Relaxed point defects in GeSb4S7 (P-3m1)

Each is one defect in a periodic cell, named by the atoms that it adds and removes. Nearby atoms may have rearranged, and its site needn't be the most stable one. Unless it was free, the lattice is the bulk crystal's, which may come from another functional.

One interstitial Sb atom (Ge7S49Sb29, charge +3), relaxed in r2SCAN+rVV10:
85
Lattice="7.7534 6.7146 0 9.6917 -3.3573 0 1.9383 3.3573 -21.718" pbc="T T T"
Ge 11.637 6.78 -21.599
S 3.801 4.382 -20.28
S 7.851 4.481 -20.302
S 11.549 4.524 -20.179
S 15.452 4.47 -20.249
S 9.842 7.827 -20.199
S 13.488 7.778 -20.243
S 9.743 1.141 -20.04
Sb 5.834 5.626 -18.721
Sb 11.56 2.122 -18.474
Sb 9.822 5.519 -18.469
Sb 3.812 2.197 -18.428
Sb 7.789 2.303 -18.359
Sb 13.622 5.644 -18.416
Sb 17.392 5.675 -18.444
S 11.537 -0.068 -17.002
S 9.71 3.282 -16.993
S 13.757 3.29 -16.978
S 7.6 6.64 -16.998
S 11.659 6.651 -16.989
S 15.538 6.762 -16.987
S 5.858 3.462 -16.938
Sb 5.858 5.691 -15.355
S 13.281 1.027 -14.096
S 5.677 1.196 -14.102
S 8.061 4.307 -14.09
S 15.49 4.73 -14.101
S 9.638 7.793 -14.061
S 9.701 1.108 -14.041
S 11.66 4.586 -14.05
Sb 3.799 2.216 -12.668
Sb 13.472 5.72 -12.658
Sb 11.603 2.173 -12.601
Sb 7.79 2.259 -12.632
Sb 9.749 5.56 -12.603
Sb 17.44 5.613 -12.647
Sb 5.774 5.617 -12.087
S 11.649 6.732 -10.858
S 11.554 0.047 -10.775
S 9.598 3.297 -10.75
S 13.615 3.338 -10.8
S 5.839 3.442 -10.767
S 7.636 6.7 -10.761
S 7.785 -0.004 -10.61
Sb 9.656 1.112 -9.112
Sb 1.959 1.115 -8.882
Sb 5.783 1.086 -8.927
Sb 7.695 4.4 -8.896
Sb 11.613 4.501 -8.858
Sb 15.541 4.496 -8.906
Sb 13.504 1.168 -8.827
S 7.656 2.19 -7.551
S 9.72 -1.219 -7.534
S 3.778 2.22 -7.474
S 11.685 2.349 -7.47
S 5.782 5.508 -7.473
S 9.77 5.584 -7.485
S 13.524 5.652 -7.504
S 3.872 -0.016 -4.858
S 11.516 -0.001 -4.875
S 9.682 3.349 -4.904
S 7.777 0.024 -4.847
S 5.917 3.337 -4.826
S 13.597 3.435 -4.824
S 7.741 6.69 -4.84
Sb 9.712 1.095 -3.512
Sb 7.787 4.43 -3.486
Sb 11.66 4.532 -3.502
Sb 1.905 1.14 -3.447
Sb 5.861 1.117 -3.438
Sb 13.614 1.163 -3.377
Sb 15.534 4.454 -3.395
S 15.416 2.199 -1.681
S 5.789 -1.161 -1.571
S 9.772 -1.141 -1.598
S 7.632 2.168 -1.559
S 11.79 2.185 -1.586
S 3.889 2.287 -1.559
S 9.726 5.663 -1.516
Ge 11.716 0.028 -0.181
Ge 5.843 3.253 -0.156
Ge 13.551 3.281 -0.242
Ge 3.863 -0.107 -0.117
Ge 0.176 0.038 -0.131
Ge 7.727 0.076 -0.099

One interstitial Ge atom (Ge8S49Sb28, charge +4), relaxed in r2SCAN+rVV10:
85
Lattice="7.7534 6.7146 0 9.6917 -3.3573 0 1.9383 3.3573 -21.718" pbc="T T T"
Ge 11.62 6.75 -21.552
S 3.638 4.461 -20.195
S 7.946 4.511 -20.204
S 11.516 4.551 -20.164
S 15.575 4.567 -20.154
S 13.499 7.657 -20.176
S 9.799 7.829 -20.196
S 9.668 1.114 -19.907
Sb 5.8 5.63 -18.714
Sb 11.6 2.104 -18.359
Sb 9.735 5.529 -18.442
Sb 17.35 5.639 -18.39
Sb 13.582 5.699 -18.425
Sb 3.807 2.239 -18.334
Sb 7.826 2.303 -18.304
S 7.486 6.549 -16.971
S 11.705 6.749 -16.966
S 11.628 -0.024 -16.897
S 13.775 3.177 -16.95
S 9.627 3.333 -16.902
S 5.769 3.528 -16.884
S 15.527 6.729 -16.945
Ge 5.759 5.555 -15.549
S 5.801 1.105 -14.101
S 15.532 4.263 -14.096
S 11.638 4.485 -14.112
S 9.691 7.828 -14.12
S 9.656 1.141 -14.027
S 4.091 4.611 -14.043
S 7.556 4.589 -14.049
Sb 3.947 2.164 -12.664
Sb 13.501 5.521 -12.721
Sb 9.697 5.691 -12.686
Sb 7.704 2.171 -12.613
Sb 11.547 2.285 -12.576
Sb 17.503 5.576 -12.616
Sb 5.813 5.567 -12.33
S 11.64 6.714 -11.122
S 9.77 3.283 -10.855
S 11.529 -0.033 -10.826
S 7.807 0.077 -10.812
S 5.752 3.253 -10.829
S 13.463 3.388 -10.767
S 7.894 6.741 -10.807
Sb 9.684 1.085 -9.192
Sb 11.697 4.412 -8.959
Sb 15.501 4.467 -8.955
Sb 1.881 1.056 -8.948
Sb 13.562 1.08 -8.925
Sb 5.803 1.181 -8.903
Sb 7.74 4.463 -8.907
S 9.713 -1.207 -7.616
S 7.673 2.222 -7.571
S 11.713 2.298 -7.573
S 3.901 2.291 -7.47
S 5.815 5.547 -7.545
S 9.563 5.533 -7.513
S 13.663 5.537 -7.534
S 3.879 -0.005 -4.871
S 11.526 0.019 -4.858
S 9.681 3.362 -4.892
S 7.789 -0.008 -4.843
S 5.924 3.35 -4.802
S 13.616 3.46 -4.783
S 7.652 6.733 -4.819
Sb 9.713 1.127 -3.495
Sb 7.767 4.449 -3.454
Sb 11.643 4.547 -3.468
Sb 5.851 1.112 -3.432
Sb 1.914 1.182 -3.443
Sb 15.526 4.478 -3.408
Sb 13.617 1.16 -3.33
S 15.416 2.147 -1.64
S 3.869 2.25 -1.571
S 11.772 2.176 -1.56
S 5.68 -1.082 -1.515
S 9.863 -1.075 -1.548
S 7.622 2.185 -1.528
S 9.748 5.724 -1.46
Ge 3.895 -0.014 -0.223
Ge 11.64 -0.023 -0.197
Ge 0.175 0.06 -0.075
Ge 13.486 3.257 -0.125
Ge 5.901 3.372 -0.11
Ge 7.72 0.16 -0.015

One interstitial Ge atom (Ge8S49Sb28, charge +2), relaxed in r2SCAN+rVV10:
85
Lattice="7.7534 6.7146 0 9.6917 -3.3573 0 1.9383 3.3573 -21.718" pbc="T T T"
Ge 11.635 6.775 -21.633
S 7.928 4.441 -20.276
S 13.53 7.765 -20.31
S 3.708 4.362 -20.247
S 11.549 4.506 -20.171
S 15.506 4.595 -20.23
S 9.829 7.834 -20.21
S 9.719 1.152 -20.053
Sb 5.828 5.621 -18.651
Sb 11.583 2.111 -18.472
Sb 17.362 5.647 -18.454
Sb 3.792 2.204 -18.409
Sb 7.798 2.31 -18.372
Sb 9.808 5.519 -18.445
Sb 13.615 5.64 -18.393
S 11.609 -0.07 -16.995
S 9.669 3.299 -16.983
S 13.776 3.302 -17.013
S 5.838 3.558 -16.967
S 7.567 6.628 -17.023
S 11.664 6.648 -16.963
S 15.539 6.732 -16.976
Ge 5.858 5.695 -15.435
S 5.707 1.183 -14.089
S 9.715 1.127 -14.038
S 13.4 1.086 -14.018
S 7.898 4.394 -14.001
S 11.657 4.557 -14.046
S 15.488 4.624 -14.023
S 9.651 7.813 -14.044
Sb 13.495 5.68 -12.659
Sb 3.818 2.219 -12.643
Sb 11.611 2.194 -12.591
Sb 7.778 2.262 -12.624
Sb 9.736 5.573 -12.564
Sb 17.452 5.616 -12.621
Sb 5.784 5.61 -12.229
S 11.566 0.034 -10.762
S 9.616 3.315 -10.764
S 13.624 3.334 -10.787
S 5.84 3.427 -10.773
S 7.661 6.696 -10.78
S 11.618 6.721 -10.844
S 7.79 -0.006 -10.636
Sb 9.658 1.092 -9.071
Sb 15.533 4.494 -8.967
Sb 1.964 1.115 -8.892
Sb 5.784 1.085 -8.915
Sb 13.525 1.176 -8.87
Sb 7.692 4.408 -8.941
Sb 11.599 4.488 -8.869
S 9.714 -1.188 -7.555
S 7.657 2.184 -7.552
S 3.802 2.208 -7.472
S 11.69 2.321 -7.476
S 5.791 5.522 -7.507
S 9.751 5.575 -7.483
S 13.536 5.623 -7.52
S 3.928 -0.056 -4.879
S 7.761 -0.007 -4.854
S 11.471 -0.022 -4.899
S 9.669 3.333 -4.919
S 5.91 3.365 -4.835
S 13.651 3.448 -4.81
S 7.701 6.73 -4.833
Sb 9.693 1.104 -3.531
Sb 1.87 1.18 -3.453
Sb 7.78 4.408 -3.482
Sb 11.67 4.55 -3.489
Sb 5.827 1.08 -3.432
Sb 13.652 1.15 -3.371
Sb 15.524 4.465 -3.407
S 15.413 2.135 -1.699
S 5.725 -1.101 -1.596
S 9.89 -1.132 -1.612
S 7.628 2.206 -1.565
S 11.758 2.162 -1.566
S 3.898 2.294 -1.585
S 9.745 5.644 -1.503
Ge 11.702 0.023 -0.234
Ge 5.843 3.302 -0.206
Ge 3.871 -0.151 -0.15
Ge 0.165 0.013 -0.083
Ge 13.481 3.249 -0.125
Ge 7.721 0.104 0

One interstitial Ge atom (Ge8S49Sb28, charge +3, atomic moments summing to 0.7 μB), relaxed in r2SCAN+rVV10:
85
Lattice="7.7534 6.7146 0 9.6917 -3.3573 0 1.9383 3.3573 -21.718" pbc="T T T"
Ge 9.686 3.478 -21.703
Ge 11.627 6.766 -21.569
S 3.667 4.409 -20.205
S 7.948 4.467 -20.23
S 11.542 4.527 -20.168
S 15.539 4.583 -20.188
S 13.496 7.722 -20.218
S 9.801 7.812 -20.21
S 9.696 1.146 -20.006
Sb 5.819 5.635 -18.725
Sb 11.575 2.107 -18.411
Sb 9.773 5.527 -18.429
Sb 17.385 5.642 -18.409
Sb 13.607 5.664 -18.384
Sb 3.827 2.217 -18.345
Sb 7.809 2.296 -18.34
S 13.772 3.236 -17.02
S 5.786 3.518 -16.957
S 7.534 6.602 -17.041
S 15.55 6.715 -16.951
S 11.608 -0.033 -16.926
S 9.627 3.316 -16.934
S 11.693 6.696 -16.94
Ge 5.776 5.615 -15.535
S 5.772 1.133 -14.093
S 11.632 4.517 -14.076
S 9.669 7.839 -14.084
S 9.674 1.171 -14.044
S 13.696 1.227 -13.995
S 15.51 4.303 -14.027
S 7.61 4.518 -13.98
Sb 13.481 5.589 -12.67
Sb 3.907 2.188 -12.648
Sb 7.723 2.214 -12.63
Sb 11.551 2.272 -12.585
Sb 17.489 5.593 -12.603
Sb 9.708 5.667 -12.63
Sb 5.784 5.577 -12.294
S 11.631 6.713 -11.016
S 9.719 3.31 -10.852
S 11.537 -0.011 -10.838
S 5.765 3.274 -10.798
S 13.483 3.404 -10.762
S 7.837 6.761 -10.793
S 7.786 0.027 -10.739
Sb 9.665 1.094 -9.163
Sb 15.49 4.504 -8.992
Sb 1.886 1.093 -8.941
Sb 13.554 1.103 -8.898
Sb 5.797 1.165 -8.925
Sb 11.667 4.433 -8.934
Sb 7.73 4.467 -8.915
S 9.699 -1.175 -7.61
S 7.686 2.219 -7.583
S 3.879 2.276 -7.475
S 11.694 2.297 -7.546
S 5.807 5.536 -7.543
S 9.59 5.57 -7.512
S 13.613 5.556 -7.539
S 3.901 -0.031 -4.877
S 11.498 -0.002 -4.874
S 9.676 3.354 -4.899
S 7.782 -0.016 -4.834
S 5.941 3.347 -4.811
S 13.638 3.456 -4.781
S 7.671 6.732 -4.817
Sb 9.711 1.109 -3.499
Sb 7.782 4.424 -3.457
Sb 11.664 4.549 -3.47
Sb 5.849 1.103 -3.423
Sb 1.899 1.178 -3.441
Sb 15.54 4.466 -3.394
Sb 13.637 1.151 -3.336
S 15.4 2.138 -1.657
S 9.88 -1.1 -1.577
S 11.779 2.157 -1.567
S 3.882 2.259 -1.57
S 5.699 -1.09 -1.547
S 7.62 2.192 -1.549
S 9.755 5.694 -1.477
Ge 3.901 -0.088 -0.172
Ge 11.676 -0.018 -0.209
Ge 0.176 0.028 -0.059
Ge 5.882 3.337 -0.149
Ge 13.489 3.257 -0.123

S in place of one Sb atom (Ge7S50Sb27, charge +1), loosely relaxed in r2SCAN+rVV10:
84
Lattice="7.7534 6.7146 0 9.6917 -3.3573 0 1.9383 3.3573 -21.718" pbc="T T T"
Ge 13.68 3.377 -21.654
Ge 5.659 3.584 -21.675
Ge 7.761 6.758 -21.708
Ge 15.653 6.781 -21.609
S 15.484 4.464 -20.269
S 9.571 1.087 -20.198
S 3.986 4.598 -20.203
S 11.716 4.599 -20.21
S 9.641 7.647 -20.167
S 7.59 4.541 -20.085
S 13.729 7.8 -20.049
Sb 5.81 5.474 -18.473
Sb 13.526 5.612 -18.49
Sb 7.746 2.059 -18.441
Sb 9.704 5.677 -18.449
Sb 3.764 2.313 -18.207
Sb 17.528 5.543 -18.166
S 11.57 2.669 -17.686
S 5.708 3.314 -16.966
S 11.617 6.724 -17.016
S 13.238 3.419 -16.866
S 7.893 6.622 -16.935
S 15.565 6.656 -16.906
S 9.98 3.492 -16.829
S 11.614 -0.305 -16.708
S 7.789 4.446 -14.153
S 5.795 1.127 -14.13
S 9.704 1.153 -14.139
S 13.541 1.158 -14.124
S 15.488 4.435 -14.146
S 11.626 4.505 -14.072
S 9.701 7.754 -14.081
Sb 3.9 2.2 -12.65
Sb 7.77 2.227 -12.72
Sb 11.628 2.212 -12.674
Sb 5.78 5.581 -12.716
Sb 9.68 5.575 -12.673
Sb 13.573 5.583 -12.673
Sb 17.435 5.555 -12.661
S 7.775 -0.026 -10.868
S 11.602 -0.029 -10.874
S 5.81 3.327 -10.875
S 13.601 3.333 -10.905
S 7.74 6.742 -10.881
S 11.657 6.718 -10.901
S 9.667 3.298 -10.834
Sb 1.918 1.117 -9.056
Sb 5.812 1.119 -9.063
Sb 9.694 1.121 -9.092
Sb 13.59 1.112 -9.065
Sb 15.513 4.47 -9.065
Sb 7.755 4.442 -9.047
Sb 11.634 4.46 -9.048
S 9.708 -1.179 -7.616
S 3.884 2.207 -7.634
S 7.756 2.239 -7.617
S 11.641 2.222 -7.644
S 9.706 5.537 -7.632
S 5.803 5.563 -7.623
S 13.541 5.566 -7.628
S 3.877 0.026 -4.799
S 7.63 -0.024 -4.835
S 11.721 0.089 -4.821
S 5.795 3.42 -4.844
S 9.758 3.424 -4.769
S 13.47 3.385 -4.806
S 7.822 6.725 -4.827
Sb 13.563 1.123 -3.47
Sb 1.968 1.079 -3.401
Sb 5.834 1.102 -3.413
Sb 11.626 4.443 -3.351
Sb 7.746 4.548 -3.38
Sb 15.479 4.558 -3.409
Sb 9.775 1.194 -3.339
S 11.496 2.194 -1.656
S 5.963 -1.072 -1.575
S 9.609 5.74 -1.57
S 9.583 -1.158 -1.51
S 3.849 2.198 -1.483
S 7.843 2.222 -1.515
S 15.651 2.27 -1.464
Ge 7.746 6.71 -0.189
Ge 7.751 -0.163 -0.143
Ge 9.625 3.171 -0.022

S in place of one Ge atom (Ge6S50Sb28, charge +2), loosely relaxed in r2SCAN+rVV10:
84
Lattice="7.7534 6.7146 0 9.6917 -3.3573 0 1.9383 3.3573 -21.718" pbc="T T T"
Ge 11.723 6.698 -21.618
S 11.652 0.429 -21.228
S 3.619 4.686 -20.459
S 9.945 1.147 -20.369
S 15.4 4.455 -20.304
S 7.937 4.554 -20.152
S 11.565 4.499 -20.141
S 13.439 7.661 -20
S 9.777 7.682 -19.931
Sb 9.69 5.546 -18.549
Sb 3.824 2.127 -18.359
Sb 13.503 5.672 -18.389
Sb 17.319 5.553 -18.334
Sb 7.879 2.201 -18.159
Sb 5.759 5.493 -18.183
Sb 11.624 2.088 -17.969
S 7.533 6.77 -16.964
S 15.483 6.694 -16.866
S 11.734 6.865 -16.923
S 11.437 -0.25 -16.815
S 6.095 3.301 -16.835
S 13.594 3.029 -16.705
S 9.74 3.118 -16.701
S 9.636 1.019 -14.058
S 5.832 1.099 -14.073
S 3.915 4.382 -14.08
S 7.76 4.529 -14.097
S 15.462 4.457 -14.111
S 11.614 4.567 -14.13
S 9.64 7.834 -14.107
Sb 5.823 5.548 -12.683
Sb 9.694 5.585 -12.699
Sb 13.521 5.569 -12.683
Sb 17.404 5.567 -12.684
Sb 3.869 2.23 -12.649
Sb 7.732 2.166 -12.606
Sb 11.605 2.176 -12.565
S 11.629 0.035 -10.931
S 5.792 3.323 -10.865
S 9.735 3.315 -10.879
S 7.746 0.028 -10.843
S 13.484 3.304 -10.849
S 7.728 6.653 -10.81
S 11.637 6.665 -10.784
Sb 7.733 4.5 -9.082
Sb 11.641 4.458 -9.076
Sb 15.495 4.467 -9.059
Sb 1.928 1.074 -9.046
Sb 5.802 1.097 -9.022
Sb 9.643 1.119 -9.002
Sb 13.527 1.093 -9.017
S 9.615 -1.184 -7.633
S 3.849 2.187 -7.585
S 7.768 2.179 -7.582
S 11.647 2.178 -7.574
S 5.838 5.57 -7.643
S 9.637 5.645 -7.643
S 13.57 5.557 -7.613
S 11.492 -0.082 -4.939
S 3.825 0.063 -4.86
S 13.739 3.405 -4.883
S 9.677 3.675 -4.915
S 7.733 6.811 -4.884
S 7.71 0.018 -4.812
S 5.985 3.543 -4.847
Sb 1.92 1.188 -3.555
Sb 13.741 1.267 -3.493
Sb 15.494 4.523 -3.461
Sb 7.846 4.567 -3.51
Sb 9.768 1.065 -3.436
Sb 11.531 4.632 -3.411
Sb 5.909 1.148 -3.344
S 9.755 -0.792 -1.692
S 5.815 -0.925 -1.61
S 7.663 2.233 -1.568
S 15.295 2.157 -1.612
S 11.671 2.254 -1.532
S 9.948 5.578 -1.527
S 3.861 2.252 -1.425
Ge 3.93 -0.008 -0.27
Ge 11.652 0.066 -0.17
Ge 7.766 0.2 -0.092
Ge 13.588 3.121 -0.137
Ge 5.715 3.301 -0.052

S in place of one Ge atom (Ge6S50Sb28, charge +1, atomic moments summing to 0.7 μB), relaxed in r2SCAN+rVV10:
84
Lattice="7.7534 6.7146 0 9.6917 -3.3573 0 1.9383 3.3573 -21.718" pbc="T T T"
Ge 11.72 6.69 -21.611
S 11.578 0.401 -21.212
S 3.599 4.579 -20.432
S 9.888 1.163 -20.313
S 15.424 4.465 -20.281
S 7.933 4.565 -20.169
S 11.578 4.508 -20.126
S 13.444 7.655 -20.018
S 9.799 7.657 -19.923
Sb 9.697 5.538 -18.525
Sb 13.509 5.629 -18.401
Sb 3.836 2.099 -18.337
Sb 17.338 5.547 -18.335
Sb 7.871 2.193 -18.168
Sb 5.759 5.48 -18.21
Sb 11.629 2.085 -18.012
S 7.519 6.741 -16.969
S 15.5 6.697 -16.881
S 11.732 6.804 -16.911
S 11.472 -0.225 -16.828
S 6.092 3.299 -16.833
S 13.6 3.039 -16.733
S 9.74 3.104 -16.732
S 5.844 1.109 -14.088
S 9.641 1.057 -14.061
S 3.926 4.397 -14.081
S 7.776 4.519 -14.095
S 11.621 4.529 -14.126
S 15.457 4.467 -14.098
S 9.655 7.824 -14.107
Sb 3.879 2.223 -12.653
Sb 5.815 5.552 -12.675
Sb 9.69 5.587 -12.699
Sb 13.542 5.57 -12.686
Sb 17.421 5.571 -12.663
Sb 7.747 2.174 -12.63
Sb 11.611 2.198 -12.589
S 11.634 0.012 -10.917
S 5.786 3.327 -10.856
S 9.738 3.309 -10.881
S 13.504 3.318 -10.874
S 7.748 0.007 -10.848
S 7.752 6.685 -10.825
S 11.636 6.693 -10.776
Sb 1.926 1.081 -9.066
Sb 7.747 4.478 -9.069
Sb 11.64 4.46 -9.07
Sb 15.504 4.476 -9.059
Sb 5.797 1.1 -9.039
Sb 9.666 1.122 -9.013
Sb 13.549 1.091 -9.028
S 9.611 -1.173 -7.629
S 3.87 2.21 -7.601
S 7.787 2.211 -7.596
S 11.637 2.198 -7.582
S 5.848 5.546 -7.641
S 9.655 5.619 -7.645
S 13.565 5.556 -7.613
S 11.481 -0.047 -4.948
S 3.817 0.094 -4.868
S 13.751 3.392 -4.887
S 9.655 3.685 -4.887
S 7.729 6.823 -4.858
S 7.705 0.028 -4.821
S 5.978 3.528 -4.825
Sb 1.913 1.222 -3.546
Sb 13.706 1.281 -3.466
Sb 15.487 4.53 -3.454
Sb 7.829 4.566 -3.471
Sb 9.753 1.059 -3.428
Sb 5.889 1.169 -3.362
Sb 11.517 4.651 -3.413
S 9.739 -0.818 -1.721
S 5.803 -0.926 -1.579
S 7.658 2.245 -1.572
S 15.287 2.184 -1.619
S 11.672 2.276 -1.55
S 9.943 5.612 -1.546
S 3.889 2.254 -1.428
Ge 3.921 0.005 -0.255
Ge 11.63 0.034 -0.13
Ge 7.727 0.18 -0.098
Ge 13.556 3.127 -0.129
Ge 5.734 3.297 -0.054

Sb in place of one S atom (Ge7S48Sb29, charge -1), relaxed in r2SCAN+rVV10:
84
Lattice="7.7534 6.7146 0 9.6917 -3.3573 0 1.9383 3.3573 -21.718" pbc="T T T"
Ge 9.791 3.499 -21.687
Ge 7.673 6.724 -21.672
Ge 11.628 0.046 -21.485
S 13.469 7.825 -20.319
S 11.559 4.41 -20.209
S 15.678 4.525 -20.203
S 7.85 4.555 -20.172
S 9.834 1.093 -20.081
S 3.72 4.41 -20.141
S 9.66 7.889 -20.087
Sb 11.634 2.146 -18.382
Sb 9.624 5.494 -18.395
Sb 17.473 5.576 -18.395
Sb 3.853 2.188 -18.35
Sb 7.686 2.253 -18.287
Sb 5.83 5.621 -18.312
Sb 13.584 5.611 -18.233
S 7.725 6.636 -16.967
S 11.728 -0.072 -16.934
S 9.53 3.265 -16.943
S 5.829 3.403 -16.911
S 13.703 3.435 -16.893
S 11.707 6.629 -16.904
S 15.43 6.79 -16.886
S 7.564 4.621 -14.263
S 9.715 7.611 -14.277
S 10.03 0.898 -14.229
S 5.804 1.198 -14.211
S 13.579 1.477 -14.197
S 11.3 4.295 -14.224
S 15.688 4.614 -14.243
Sb 11.621 2.222 -12.801
Sb 7.637 2.314 -12.774
Sb 9.652 5.559 -12.835
Sb 17.498 5.577 -12.791
Sb 5.8 5.653 -12.783
Sb 3.883 2.115 -12.711
Sb 13.693 5.641 -12.724
S 7.669 0.024 -11.288
S 5.878 3.289 -11.27
S 11.694 6.779 -11.246
S 13.644 3.539 -10.767
S 11.677 -0.113 -10.668
S 9.515 3.314 -10.63
S 7.756 6.705 -10.569
Sb 1.894 1.153 -9.094
Sb 7.818 4.425 -9.052
Sb 15.478 4.455 -9.069
Sb 9.675 1.029 -8.923
Sb 13.648 1.158 -8.925
Sb 11.564 4.525 -8.941
Sb 5.811 1.144 -8.826
S 9.892 -1.257 -7.547
S 7.737 2.036 -7.473
S 4.084 2.369 -7.487
S 15.4 2.503 -7.541
S 9.534 5.406 -7.54
S 13.381 5.714 -7.502
Sb 11.641 2.232 -7.186
S 11.587 -0.103 -4.819
S 3.806 0.007 -4.785
S 7.798 -0.015 -4.78
S 9.501 3.37 -4.812
S 13.728 3.524 -4.754
S 7.735 6.721 -4.785
S 5.844 3.48 -4.745
Sb 9.656 1.103 -3.404
Sb 1.931 1.155 -3.398
Sb 7.76 4.466 -3.377
Sb 15.558 4.481 -3.365
Sb 11.655 4.581 -3.365
Sb 5.836 1.144 -3.296
Sb 13.642 1.156 -3.306
S 5.668 -1.092 -1.631
S 7.724 2.11 -1.615
S 15.321 2.217 -1.565
S 3.922 2.324 -1.581
S 9.84 5.532 -1.504
S 9.815 -0.987 -1.447
S 11.659 2.243 -1.401
Ge 3.858 -0.178 -0.093
Ge 11.559 0.009 -0.086
Ge 13.547 3.227 -0.067
Ge 9.821 3.422 -0.012

Ge in place of one S atom (Ge8S48Sb28, charge -2), loosely relaxed in r2SCAN+rVV10:
84
Lattice="7.7534 6.7146 0 9.6917 -3.3573 0 1.9383 3.3573 -21.718" pbc="T T T"
Ge 9.762 3.473 -21.69
Ge 11.631 0.099 -21.536
S 13.454 7.814 -20.349
S 11.582 4.412 -20.249
S 7.863 4.541 -20.176
S 15.667 4.532 -20.205
S 9.84 1.109 -20.084
S 3.717 4.421 -20.132
S 9.678 7.871 -20.076
Sb 11.617 2.132 -18.385
Sb 3.831 2.177 -18.375
Sb 9.615 5.508 -18.405
Sb 17.465 5.571 -18.426
Sb 7.671 2.261 -18.268
Sb 5.83 5.61 -18.308
Sb 13.581 5.606 -18.241
S 7.742 6.641 -16.978
S 11.717 -0.07 -16.946
S 9.519 3.258 -16.939
S 5.832 3.415 -16.893
S 13.724 3.432 -16.896
S 11.692 6.627 -16.907
S 15.439 6.778 -16.888
S 7.576 4.63 -14.252
S 9.705 7.619 -14.269
S 10.06 0.89 -14.214
S 5.817 1.2 -14.222
S 13.578 1.513 -14.181
S 11.273 4.291 -14.211
S 15.709 4.62 -14.243
Sb 11.621 2.232 -12.779
Sb 9.645 5.571 -12.812
Sb 17.521 5.562 -12.787
Sb 5.819 5.67 -12.78
Sb 3.897 2.112 -12.693
Sb 7.638 2.316 -12.749
Sb 13.698 5.662 -12.709
S 7.673 0.039 -11.272
S 5.869 3.297 -11.267
S 11.7 6.772 -11.253
S 13.684 3.573 -10.773
S 11.711 -0.164 -10.685
S 9.468 3.348 -10.663
S 7.755 6.711 -10.539
Sb 1.921 1.152 -9.084
Sb 7.788 4.417 -9.057
Sb 15.465 4.489 -9.067
Sb 9.747 1.065 -8.81
Sb 5.793 1.158 -8.765
Sb 13.587 1.21 -8.8
Sb 11.536 4.457 -8.813
S 9.953 -1.248 -7.521
S 15.391 2.562 -7.507
S 9.493 5.374 -7.502
S 13.363 5.716 -7.453
S 7.74 2.03 -7.432
S 4.07 2.379 -7.414
Ge 11.623 2.231 -7.199
S 11.604 -0.04 -4.882
S 7.857 -0.062 -4.828
S 3.723 -0.031 -4.819
S 9.547 3.327 -4.849
S 5.866 3.519 -4.773
S 13.697 3.502 -4.784
S 7.747 6.705 -4.803
Sb 1.937 1.137 -3.451
Sb 9.699 1.077 -3.508
Sb 7.763 4.447 -3.394
Sb 15.554 4.481 -3.405
Sb 11.629 4.558 -3.392
Sb 5.831 1.144 -3.268
Sb 13.649 1.169 -3.35
S 5.682 -1.066 -1.654
S 7.658 2.1 -1.639
S 15.343 2.2 -1.569
S 3.974 2.285 -1.62
S 9.842 5.573 -1.518
S 9.789 -1.032 -1.406
S 11.67 2.235 -1.41
Ge 3.864 -0.159 -0.127
Ge 11.487 0.013 -0.051
Ge 13.547 3.18 -0.07
Ge 5.742 3.334 -0.018
Ge 9.831 3.438 -0.019

Ge in place of one S atom (Ge8S48Sb28, charge -1, atomic moments summing to 0.6 μB), loosely relaxed in r2SCAN+rVV10:
84
Lattice="7.7534 6.7146 0 9.6917 -3.3573 0 1.9383 3.3573 -21.718" pbc="T T T"
Ge 11.614 0.022 -21.681
Ge 9.695 3.369 -21.71
Ge 11.662 6.735 -21.696
S 13.532 7.807 -20.253
S 9.742 1.113 -20.193
S 3.84 4.461 -20.195
S 7.784 4.481 -20.191
S 11.633 4.453 -20.211
S 15.529 4.474 -20.202
S 9.704 7.82 -20.178
Sb 3.865 2.211 -18.368
Sb 11.626 2.201 -18.397
Sb 5.814 5.587 -18.357
Sb 9.668 5.572 -18.368
Sb 17.441 5.587 -18.365
Sb 7.748 2.239 -18.334
Sb 13.566 5.574 -18.333
S 11.66 -0.039 -16.955
S 5.838 3.347 -16.927
S 9.651 3.292 -16.949
S 13.59 3.351 -16.945
S 7.752 6.68 -16.935
S 11.645 6.669 -16.928
S 15.515 6.699 -16.921
S 9.869 1.058 -14.167
S 13.551 1.314 -14.153
S 7.771 4.436 -14.198
S 15.434 4.533 -14.198
S 9.757 7.92 -14.187
S 5.817 1.181 -14.133
S 11.491 4.416 -14.143
Sb 5.712 5.701 -12.778
Sb 17.591 5.664 -12.767
Sb 11.616 2.243 -12.727
Sb 7.647 2.349 -12.659
Sb 9.685 5.463 -12.729
Sb 3.86 2.155 -12.647
Sb 13.666 5.631 -12.637
S 11.573 -0.095 -10.962
S 5.909 3.381 -10.966
S 13.693 3.412 -10.978
S 11.61 6.792 -10.964
S 7.695 -0.051 -10.924
S 9.614 3.454 -10.95
S 7.75 6.719 -10.669
Sb 1.931 1.159 -9.181
Sb 7.777 4.482 -9.195
Sb 15.47 4.482 -9.197
Sb 5.811 1.126 -9.073
Sb 9.734 1.128 -8.717
Sb 13.545 1.165 -8.702
Sb 11.596 4.455 -8.729
S 9.714 -1.16 -7.635
S 7.734 2.104 -7.567
S 3.989 2.288 -7.552
S 5.825 5.598 -7.611
S 9.681 5.617 -7.595
S 13.465 5.684 -7.57
Ge 11.624 2.239 -7.091
S 3.844 0.009 -4.779
S 7.79 -0.003 -4.785
S 11.634 0.018 -4.819
S 5.845 3.405 -4.776
S 9.664 3.359 -4.821
S 13.591 3.398 -4.81
S 7.739 6.731 -4.79
Sb 1.941 1.117 -3.377
Sb 9.677 1.108 -3.387
Sb 13.586 1.123 -3.354
Sb 7.738 4.46 -3.37
Sb 11.619 4.494 -3.361
Sb 15.514 4.462 -3.375
Sb 5.818 1.118 -3.317
S 3.91 2.237 -1.554
S 7.722 2.214 -1.558
S 5.784 -1.1 -1.546
S 9.711 -1.104 -1.501
S 11.667 2.243 -1.502
S 15.481 2.233 -1.532
S 9.75 5.599 -1.517
Ge 3.862 -0.063 -0.033
Ge 11.594 -0.006 -0.009
Ge 5.796 3.334 -0.009
Ge 13.532 3.297 -0.026
